Relaxed structures: Cmc21 WP2(010) on P63/mmc InSe(0001)

7 cells of WP2(010) on 8 of InSe(0001), with [301] along [5-4-10]; the film is strained by +2.9% and −1.2% in the plane and −0.3% along its normal. The learned potential PET-MAD placed the film on the substrate, for up to three pairs of terminations. DFT then relaxed up to 6 Å on each side of the interface, with the rest of the substrate held and the rest of the film rigid, and the same atoms of each slab alone.

The interface (48 In, 84 P, 48 Se and 42 W atoms), relaxed in r2SCAN+rVV10:
222
Lattice="-2.0128 10.4589 0 -10.0641 -3.4863 0 0 0 56" pbc="T T F"
Se -10.058 -1.156 7.518
Se -6.032 -1.156 7.518
Se -8.045 2.33 7.518
Se -4.019 2.33 7.518
Se -10.058 5.816 7.518
Se -6.032 5.816 7.518
Se -2.006 5.816 7.518
Se -4.019 9.303 7.518
In -8.045 -2.317 8.787
In -10.058 1.17 8.787
In -6.033 1.17 8.787
In -2.007 1.17 8.787
In -8.045 4.656 8.787
In -4.02 4.656 8.787
In -6.033 8.142 8.787
In -2.007 8.142 8.787
In -8.051 -2.324 11.585
In -10.064 1.162 11.585
In -6.038 1.162 11.585
In -2.013 1.162 11.585
In -8.051 4.648 11.585
In -4.026 4.648 11.585
In -6.038 8.135 11.585
In -2.013 8.135 11.585
Se -10.064 -1.162 12.853
Se -6.038 -1.162 12.853
Se -8.051 2.324 12.853
Se -4.026 2.324 12.853
Se -10.064 5.811 12.853
Se -6.038 5.81 12.853
Se -2.013 5.81 12.853
Se -4.026 9.297 12.853
Se -8.051 -2.324 15.982
Se -10.064 1.162 15.982
Se -6.038 1.162 15.982
Se -2.013 1.162 15.982
Se -8.051 4.648 15.982
Se -4.026 4.648 15.982
Se -6.038 8.135 15.982
Se -2.013 8.135 15.982
In -10.064 -1.162 17.25
In -6.038 -1.162 17.25
In -8.051 2.324 17.25
In -4.026 2.324 17.25
In -10.064 5.811 17.25
In -6.038 5.81 17.25
In -2.013 5.81 17.25
In -4.026 9.297 17.25
In -10.064 -1.162 20.041
In -6.038 -1.162 20.041
In -8.051 2.324 20.041
In -4.026 2.324 20.041
In -10.064 5.811 20.041
In -6.038 5.81 20.041
In -2.013 5.81 20.041
In -4.026 9.297 20.041
Se -8.051 -2.324 21.308
Se -10.064 1.162 21.308
Se -6.038 1.162 21.308
Se -2.013 1.162 21.308
Se -8.051 4.648 21.308
Se -4.026 4.648 21.308
Se -6.038 8.135 21.308
Se -2.013 8.135 21.308
Se -10.064 -1.162 24.437
Se -6.038 -1.162 24.437
Se -8.051 2.324 24.437
Se -4.026 2.324 24.437
Se -10.064 5.811 24.437
Se -6.038 5.81 24.437
Se -2.013 5.81 24.437
Se -4.026 9.297 24.437
In -8.051 -2.325 25.724
In -10.061 1.159 25.717
In -6.042 1.159 25.698
In -2.01 1.164 25.688
In -8.053 4.648 25.716
In -4.027 4.653 25.68
In -6.043 8.135 25.682
In -2.007 8.132 25.701
In -4.043 4.674 28.444
In -6.069 8.135 28.447
In -8.045 -2.333 28.54
In -10.049 1.142 28.522
In -6.058 1.156 28.482
In -2.001 1.169 28.46
In -8.052 4.649 28.523
In -1.985 8.111 28.485
Se -4.026 2.347 29.682
Se -6.026 5.839 29.748
Se -2.026 5.781 29.74
Se -4.031 9.28 29.669
Se -10.083 -1.184 29.797
Se -6.017 -1.153 29.783
Se -8.04 2.321 29.799
Se -10.074 5.796 29.811
P -7.929 -1.109 32.826
P -9.95 1.386 32.824
P -5.913 4.335 32.847
P -7.921 6.846 32.816
P -1.891 7.377 32.836
P -1.886 -0.599 32.891
P -3.907 1.856 32.905
W -9.979 -0.69 34.157
W -3.955 -0.216 34.18
W -5.966 2.271 34.172
P -8.539 2.351 34.25
W -7.968 4.774 34.154
P -4.503 5.346 34.249
W -1.932 5.289 34.158
W -9.976 7.274 34.152
P -6.522 7.822 34.247
W -3.947 7.769 34.166
P -6.525 -0.149 34.253
P -0.458 0.375 34.278
P -2.474 2.868 34.27
P -10.539 4.851 34.258
P -8.528 -1.616 35.913
P -10.545 0.879 35.913
P -4.506 1.368 35.921
P -6.52 3.858 35.912
P -8.529 6.348 35.908
P -2.493 6.854 35.914
P -4.503 9.338 35.921
W -5.986 -1.722 36.102
W -8.001 0.772 36.101
W -1.955 1.276 36.107
W -10.011 3.266 36.102
W -3.972 3.764 36.1
W -5.985 6.249 36.098
W -1.954 9.244 36.108
P -9.838 -2.544 37.335
P -5.819 0.437 37.336
P -7.83 2.931 37.332
P -1.789 3.432 37.333
P -9.838 5.423 37.332
P -3.802 5.918 37.331
P -5.815 8.405 37.334
P -6.804 -2.271 38.432
P -8.817 0.22 38.432
P -2.778 0.718 38.432
P -10.83 2.71 38.432
P -4.791 3.208 38.432
P -6.804 5.698 38.432
P -2.778 8.686 38.432
W -8.988 -1.963 39.611
W -4.963 1.025 39.611
W -6.976 3.515 39.611
W -0.937 4.013 39.611
W -8.988 6.005 39.611
W -2.95 6.503 39.611
W -4.963 8.993 39.611
P -5.48 -1.372 39.882
P -7.493 1.118 39.882
P -1.455 1.616 39.882
P -9.506 3.608 39.882
P -3.467 4.106 39.882
P -11.519 6.098 39.882
P -5.48 6.596 39.882
P -9.508 -0.375 41.422
P -3.469 0.123 41.422
P -5.482 2.613 41.422
P -7.495 5.103 41.422
P -1.456 5.601 41.422
P -9.508 7.594 41.422
P -3.469 8.092 41.422
W -6.977 -0.469 41.691
W -0.938 0.029 41.691
W -8.99 2.022 41.691
W -2.951 2.52 41.691
W -11.002 4.512 41.691
W -4.964 5.01 41.691
W -6.977 7.5 41.691
P -4.795 -0.774 42.871
P -6.808 1.717 42.871
P -0.77 2.215 42.871
P -8.821 4.207 42.871
P -2.783 4.705 42.871
P -10.834 6.697 42.871
P -4.795 7.195 42.871
P -7.828 -1.056 43.98
P -1.79 -0.558 43.98
P -9.841 1.434 43.98
P -3.803 1.932 43.98
P -5.816 4.422 43.98
P -7.828 6.912 43.98
P -1.79 7.41 43.98
W -10.003 -0.71 45.202
W -3.965 -0.212 45.202
W -5.978 2.278 45.202
W -7.99 4.768 45.202
W -1.952 5.266 45.202
W -10.003 7.258 45.202
W -3.965 7.756 45.202
P -6.485 -0.109 45.366
P -0.447 0.389 45.366
P -8.498 2.381 45.366
P -2.459 2.879 45.366
P -10.511 4.872 45.366
P -4.472 5.37 45.366
P -6.485 7.86 45.366
W -5.96 -1.704 47.087
P -8.515 -1.638 47.127
W -7.973 0.786 47.087
P -10.527 0.853 47.127
W -1.935 1.284 47.087
P -4.489 1.351 47.127
W -9.986 3.276 47.087
P -6.502 3.841 47.127
W -3.947 3.775 47.087
P -8.515 6.331 47.127
W -5.96 6.265 47.087
P -2.476 6.829 47.127
P -4.489 9.319 47.127
W -1.935 9.253 47.087
P -9.966 -2.653 48.474
P -5.94 0.335 48.474
P -7.953 2.825 48.474
P -1.915 3.323 48.474
P -9.966 5.315 48.474
P -3.927 5.813 48.474
P -5.94 8.303 48.474

The strained slab of Cmc21 WP2(010) alone (84 P and 42 W atoms), relaxed in r2SCAN+rVV10:
126
Lattice="-2.0128 10.4589 0 -10.0641 -3.4863 0 0 0 28.8" pbc="T T F"
P -7.931 -1.105 6.577
P -1.893 -0.607 6.577
P -9.944 1.385 6.577
P -3.906 1.883 6.577
P -5.918 4.373 6.577
P -7.931 6.863 6.577
P -1.893 7.361 6.577
W -9.989 -0.69 7.91
W -3.95 -0.192 7.91
W -5.963 2.298 7.91
W -7.976 4.788 7.91
W -1.938 5.286 7.91
W -9.989 7.279 7.91
W -3.95 7.777 7.91
P -6.526 -0.129 8.006
P -0.488 0.369 8.006
P -8.539 2.361 8.006
P -2.501 2.859 8.006
P -10.552 4.851 8.006
P -4.514 5.349 8.006
P -6.526 7.839 8.006
P -8.539 -1.611 9.663
P -10.552 0.879 9.663
P -4.514 1.377 9.663
P -6.527 3.868 9.663
P -8.539 6.358 9.663
P -2.501 6.856 9.663
P -4.514 9.346 9.663
W -5.995 -1.71 9.854
W -8.007 0.78 9.854
W -1.969 1.278 9.854
W -10.02 3.271 9.854
W -3.982 3.769 9.854
W -5.995 6.259 9.854
W -1.969 9.247 9.854
P -9.849 -2.541 11.082
P -5.823 0.448 11.082
P -7.836 2.938 11.082
P -1.798 3.436 11.082
P -9.849 5.428 11.082
P -3.81 5.926 11.082
P -5.823 8.416 11.082
P -6.808 -2.261 12.182
P -8.821 0.229 12.182
P -2.783 0.727 12.182
P -10.834 2.719 12.182
P -4.796 3.217 12.182
P -6.808 5.707 12.182
P -2.783 8.695 12.182
W -8.993 -1.954 13.361
W -4.967 1.034 13.361
W -6.98 3.524 13.361
W -0.942 4.022 13.361
W -8.993 6.014 13.361
W -2.955 6.512 13.361
W -4.967 9.002 13.361
P -5.485 -1.363 13.632
P -7.498 1.127 13.632
P -1.459 1.625 13.632
P -9.51 3.617 13.632
P -3.472 4.115 13.632
P -11.523 6.107 13.632
P -5.485 6.606 13.632
P -9.512 -0.366 15.172
P -3.474 0.132 15.172
P -5.487 2.622 15.172
P -7.499 5.112 15.172
P -1.461 5.611 15.172
P -9.512 7.603 15.172
P -3.474 8.101 15.172
W -6.981 -0.46 15.441
W -0.943 0.038 15.441
W -8.994 2.031 15.441
W -2.956 2.529 15.441
W -11.007 4.521 15.441
W -4.968 5.019 15.441
W -6.981 7.509 15.441
P -4.8 -0.764 16.62
P -6.813 1.726 16.62
P -0.774 2.224 16.62
P -8.825 4.216 16.62
P -2.787 4.714 16.62
P -10.838 6.706 16.62
P -4.8 7.204 16.62
P -7.833 -1.047 17.73
P -1.794 -0.549 17.73
P -9.846 1.443 17.73
P -3.807 1.941 17.73
P -5.82 4.431 17.73
P -7.833 6.921 17.73
P -1.794 7.42 17.73
W -10.008 -0.701 18.951
W -3.969 -0.203 18.951
W -5.982 2.287 18.951
W -7.995 4.777 18.951
W -1.956 5.275 18.951
W -10.008 7.267 18.951
W -3.969 7.765 18.951
P -6.49 -0.1 19.116
P -0.451 0.398 19.116
P -8.502 2.391 19.116
P -2.464 2.889 19.116
P -10.515 4.881 19.116
P -4.477 5.379 19.116
P -6.49 7.869 19.116
W -5.965 -1.695 20.837
W -7.977 0.795 20.837
W -1.939 1.293 20.837
W -9.99 3.286 20.837
W -3.952 3.784 20.837
W -5.965 6.274 20.837
W -1.939 9.262 20.837
P -8.519 -1.629 20.877
P -10.532 0.862 20.877
P -4.494 1.36 20.877
P -6.506 3.85 20.877
P -8.519 6.34 20.877
P -2.481 6.838 20.877
P -4.494 9.328 20.877
P -9.97 -2.644 22.224
P -5.945 0.344 22.224
P -7.957 2.834 22.224
P -1.919 3.332 22.224
P -9.97 5.324 22.224
P -3.932 5.822 22.224
P -5.945 8.312 22.224
